Trigonal Cr2Ga2Se5 from first principles

This crystal was built from Mn2Ga2Se5 (P-3m1; itself a constructed crystal) by replacing Mn by Cr.

The geometry is from rVV10 (VASP, 500 eV cutoff) under symmetry constraints. Single-point runs followed with the hybrid HSE06 (our DFT code).

Computing times, on virtual CPUs of a shared AMD EPYC server
Method | k-points | One run
rVV10 (VASP) | 9×9×2 | not given
r2SCAN+rVV10 (our DFT code) | 9×9×2 | 47 s on 1 CPU
HSE06 (our DFT code) | 9×9×2 | 57 s on 12 CPUs
HSEsol (our DFT code) | 5×5×1 | 66 s on 2 CPUs
PBEsol+DMFT (w2dynamics) | 10×10×2 | not given
One run is the wall time to compute the 9-atom cell from scratch, at fixed geometry with those k-points, plus any analysis of its bands, orbitals and charges, which differs between methods. DMFT's k-points and times are for primitive cells, which can have fewer atoms, and one run covers its bands and all the iterations of its loop.

The anisotropy is the energy with the spins across an axis, as a mean over such directions, less that with them along it. Here that axis is the crystal's main axis of symmetry. It is the spin-orbit part alone, with no dipolar or shape energy, for a perfectly ordered crystal at 0 K, from the magnetic force theorem on a finer k-mesh than the one listed (in the first method, 19×19×4). In tests on 17 metals, PBEsol gave the measured sign for 16, but came within a factor of two for only 10. A semiconductor whose gap it closes can get the wrong sign, as MnTe did. HSE06 tends to make a metal's bands too wide and its moments too large, so a GGA is often nearer to measurement. The spins were started parallel, and another order may lie lower. The geometry comes from the rVV10 functional, which tends to make lattice constants too large, by up to about 3%.

data_Cr2Ga2Se5
_symmetry_space_group_name_H-M 'P-3m1'
_symmetry_Int_Tables_number 164
_cell_length_a 3.906
_cell_length_b 3.906
_cell_length_c 15.966
_cell_angle_alpha 90
_cell_angle_beta 90
_cell_angle_gamma 120
loop_
_atom_site_label
_atom_site_fract_x
_atom_site_fract_y
_atom_site_fract_z
Cr1 0.3333 0.6667 0.099
Ga1 0.6667 0.3333 0.3324
Se1 0 0 0
Se2 0.3333 0.6667 0.4032
Se3 0.6667 0.3333 0.1782

Formation energy (eV/atom): rVV10 gives −0.402
Spin moment per atom (μB): rVV10 gives 0.85, HSE06 gives 0.88
Volume per atom (Å³): rVV10 gives 23.44
Magnetocrystalline anisotropy (positive for an easy axis), in meV/atom: rVV10 gives 0.055

It has no band gap in rVV10, and the states at the Fermi level are mainly Cr d and Se p. It has none in HSE06 either. r2SCAN+rVV10 in our DFT code disagrees on the formation energy, giving −0.685 eV/atom. LDA in our DFT code disagrees on the volume per atom, giving 20.82 Å³. Dynamical mean-field theory (PBEsol+DMFT in w2dynamics; U = 4.5 eV and J = 0.7 eV on Cr d; a static U of 3 eV on Se p) describes the paramagnet at 600 K. Such results depend on U and J, and some true Mott insulators stay metals. The paramagnet is a bad metal, in which d electrons of Cr scatter too strongly to form quasiparticles, so it has no mass enhancement. It has unscreened d moments of up to 4.1 μB.

At 0 K, rVV10 in our DFT code finds no imaginary vibration at the zone centre.